Relaxed structures: Pm-3m LaPd3(100) on F-43m AlSb(100)

2 cells of LaPd3(100) on 2 of AlSb(100), with [01-1] along [001]; the film is strained by +4.2% and +4.2% in the plane and −4.1% along its normal. The learned potential PET-MAD placed the film on the substrate, for up to three pairs of terminations. DFT then relaxed up to 6 Å on each side of the interface, with the rest of the substrate held and the rest of the film rigid, and the same atoms of each slab alone.

The interface (16 Al, 6 La, 18 Pd and 16 Sb atoms), relaxed in r2SCAN+rVV10:
56
Lattice="4.3594 4.3594 0 -4.3594 4.3594 0 0 0 50.4" pbc="T T F"
Sb 2.084 4.363 7.489
Al 2.192 2.814 9.504
Al 2.196 5.917 9.498
Sb 0.013 2.181 10.899
Sb 0.017 6.556 10.893
Al -0.022 4.369 12.444
Al -4.339 4.366 12.456
Sb -2.18 4.359 13.984
Sb 2.18 4.359 13.984
Al -2.18 2.18 15.525
Al 2.18 2.18 15.525
Sb 0 2.18 17.066
Sb 0 6.539 17.066
Al 0 0 18.608
Al 0 4.359 18.608
Sb -2.18 4.359 20.149
Sb 2.18 4.359 20.149
Al -2.18 2.18 21.69
Al 2.18 2.18 21.69
Sb 0 2.18 23.232
Sb 0 6.539 23.232
Al 0 0 24.773
Al 0 4.359 24.773
Sb -2.18 4.359 26.314
Sb 2.18 4.359 26.314
Al -2.179 2.18 27.822
Al 2.18 2.18 27.884
Sb -0.046 2.175 29.371
Sb 0.047 6.535 29.371
Al 0.003 4.354 31.017
Al 0.003 8.713 31.017
Pd -0.277 2.174 32.233
Pd 0.283 6.533 32.234
Pd -2.177 4.077 32.338
Pd 2.183 4.63 32.339
Sb -2.177 6.533 33.096
Pd 2.185 6.532 34.579
La 0.004 4.353 34.694
La 0.004 8.712 34.694
Pd -2.174 6.532 35.642
Pd -0.205 2.172 36.815
Pd -2.174 4.143 36.803
Pd 2.185 4.56 36.802
Pd 0.217 6.532 36.815
Pd -2.171 2.172 38.813
La 0.003 4.352 38.822
Pd -2.171 6.531 38.813
La 0.003 8.711 38.822
Pd 0.012 2.174 40.861
Pd -2.168 4.351 40.862
Pd 2.192 4.351 40.862
Pd 0.012 6.533 40.861
Pd -2.17 6.529 42.556
Pd 2.189 6.529 42.556
La -4.351 4.358 42.944
La 0.009 4.358 42.944

The strained slab of Pm-3m LaPd3(100) alone (6 La and 18 Pd atoms), relaxed in r2SCAN+rVV10:
24
Lattice="4.3594 4.3594 0 -4.3594 4.3594 0 0 0 23.04" pbc="T T F"
Pd 0.008 2.168 6.549
Pd -2.172 4.347 6.549
Pd 2.186 4.343 6.549
Pd 0.004 6.526 6.549
La 0.009 4.348 8.349
La 0.008 8.707 8.347
Pd -2.172 6.526 8.476
Pd 2.187 6.526 8.473
Pd 0.008 2.168 10.421
Pd -2.173 4.346 10.421
Pd 2.187 4.347 10.421
Pd 0.009 6.528 10.421
La 0.005 4.347 12.371
Pd -2.17 6.526 12.363
Pd 2.19 6.526 12.363
La 0.005 8.706 12.371
Pd 0.014 2.169 14.41
Pd -2.166 4.346 14.411
Pd 2.193 4.346 14.411
Pd 0.014 6.528 14.41
Pd -2.169 6.524 16.105
Pd 2.191 6.524 16.105
La -4.349 4.353 16.494
La 0.01 4.353 16.494

The interface (16 Al, 6 La, 18 Pd and 16 Sb atoms), relaxed in r2SCAN+rVV10:
56
Lattice="4.3594 4.3594 0 -4.3594 4.3594 0 0 0 48" pbc="T T F"
Sb -1.899 4.371 7.196
Sb 1.915 4.372 7.191
Al 0.007 0.039 7.929
Al -2.176 2.189 8.777
Al -2.163 6.553 8.777
Sb 0.01 2.143 10.368
Sb 0.01 6.577 10.374
Al 0 0 11.907
Al 0 4.359 11.907
Sb -2.18 4.359 13.448
Sb 2.18 4.359 13.448
Al -2.18 2.18 14.989
Al 2.18 2.18 14.989
Sb 0 2.18 16.531
Sb 0 6.539 16.531
Al 0 0 18.072
Al 0 4.359 18.072
Sb -2.18 4.359 19.613
Sb 2.18 4.359 19.613
Al -2.18 2.18 21.154
Al 2.18 2.18 21.154
Sb 0 2.18 22.696
Sb 0 6.539 22.696
Al 0 0 24.237
Al 0 4.359 24.237
Sb -2.179 4.418 25.744
Sb 2.18 4.279 25.797
Al -2.178 2.199 27.147
Al -2.178 6.482 27.432
Sb -0.113 2.2 28.803
Sb 0.117 6.56 28.803
Pd -4.133 4.391 30.314
Pd -0.219 4.392 30.313
Pd -2.177 6.353 30.272
Pd -2.176 2.447 30.646
Al 2.183 4.374 30.769
La 0.051 2.289 32.628
Pd -2.175 4.487 32.634
La -0.042 6.648 32.627
Pd 2.186 4.518 33.194
Pd 0.12 0.137 34.708
Pd 2.185 2.221 34.713
Pd -2.175 2.444 34.709
Pd -0.107 4.496 34.707
La 0.005 2.323 36.706
Pd -2.17 4.503 36.697
Pd 2.19 4.503 36.697
La 0.005 6.683 36.706
Pd 0.014 0.145 38.745
Pd -2.166 2.322 38.746
Pd 2.193 2.322 38.746
Pd 0.014 4.505 38.745
Pd -2.169 4.501 40.439
Pd 2.191 4.501 40.439
La 0.01 2.329 40.828
La 0.01 6.689 40.828

The interface (16 Al, 6 La, 18 Pd and 16 Sb atoms), relaxed in r2SCAN+rVV10:
56
Lattice="4.3594 4.3594 0 -4.3594 4.3594 0 0 0 50.4" pbc="T T F"
Sb 2.084 4.363 7.407
Al 2.192 2.814 9.421
Al 2.196 5.917 9.415
Sb 0.013 2.181 10.816
Sb 0.017 6.556 10.81
Al -4.339 4.366 12.373
Al -0.022 4.369 12.361
Sb -2.18 4.359 13.901
Sb 2.18 4.359 13.901
Al -2.18 2.18 15.442
Al 2.18 2.18 15.442
Sb 0 2.18 16.984
Sb 0 6.539 16.984
Al 0 0 18.525
Al 0 4.359 18.525
Sb -2.18 4.359 20.066
Sb 2.18 4.359 20.066
Al -2.18 2.18 21.608
Al 2.18 2.18 21.608
Sb 0 2.18 23.149
Sb 0 6.539 23.149
Al 0 0 24.69
Al 0 4.359 24.69
Sb -2.18 4.359 26.231
Sb 2.18 4.359 26.231
Al -2.18 2.227 27.764
Al -2.18 6.492 27.763
Sb 0 2.181 29.298
Sb -0.001 6.54 29.298
Al 0.49 4.361 30.82
Al 3.871 4.361 30.82
Sb -2.179 4.357 31.757
Pd 2.181 4.363 32.763
La 0.003 2.182 33.167
La -0.003 6.541 33.167
Pd -2.179 4.366 34.328
Pd 0.297 4.366 35.216
Pd 4.065 4.366 35.217
Pd 2.181 6.296 35.246
Pd 2.181 2.435 35.25
Pd -2.18 4.369 37.158
La -0.001 2.19 37.263
La 0.002 6.548 37.263
Pd 2.18 4.368 37.351
Pd 0.001 0.011 39.2
Pd -2.18 2.187 39.201
Pd 2.18 2.187 39.201
Pd 0.001 4.37 39.2
Pd -2.18 4.366 41.154
Pd 2.18 4.366 41.154
La 0.005 2.191 41.279
La 0.005 6.551 41.279
Pd -0.003 0.009 43.057
Pd -2.179 2.184 43.057
Pd 2.181 2.184 43.057
Pd -0.003 4.369 43.057

The strained slab of Pm-3m LaPd3(100) alone (6 La and 18 Pd atoms), relaxed in r2SCAN+rVV10:
24
Lattice="4.3594 4.3594 0 -4.3594 4.3594 0 0 0 23.04" pbc="T T F"
La -0.002 2.198 6.609
La -0.002 6.558 6.609
Pd -2.181 4.373 6.972
Pd 2.178 4.373 6.972
Pd -0.001 0.017 8.657
Pd -2.182 2.193 8.657
Pd 2.178 2.193 8.657
Pd -0.001 4.376 8.657
La -0.002 2.196 10.69
Pd -2.181 4.374 10.66
Pd 2.178 4.374 10.66
La -0.002 6.555 10.69
Pd -0.001 0.018 12.631
Pd -2.182 2.193 12.632
Pd 2.178 2.193 12.632
Pd -0.001 4.377 12.631
Pd -2.182 4.372 14.586
Pd 2.178 4.372 14.586
La 0.003 2.198 14.71
La 0.003 6.557 14.71
Pd -0.005 0.016 16.488
Pd -2.181 2.191 16.489
Pd 2.179 2.191 16.489
Pd -0.005 4.375 16.488
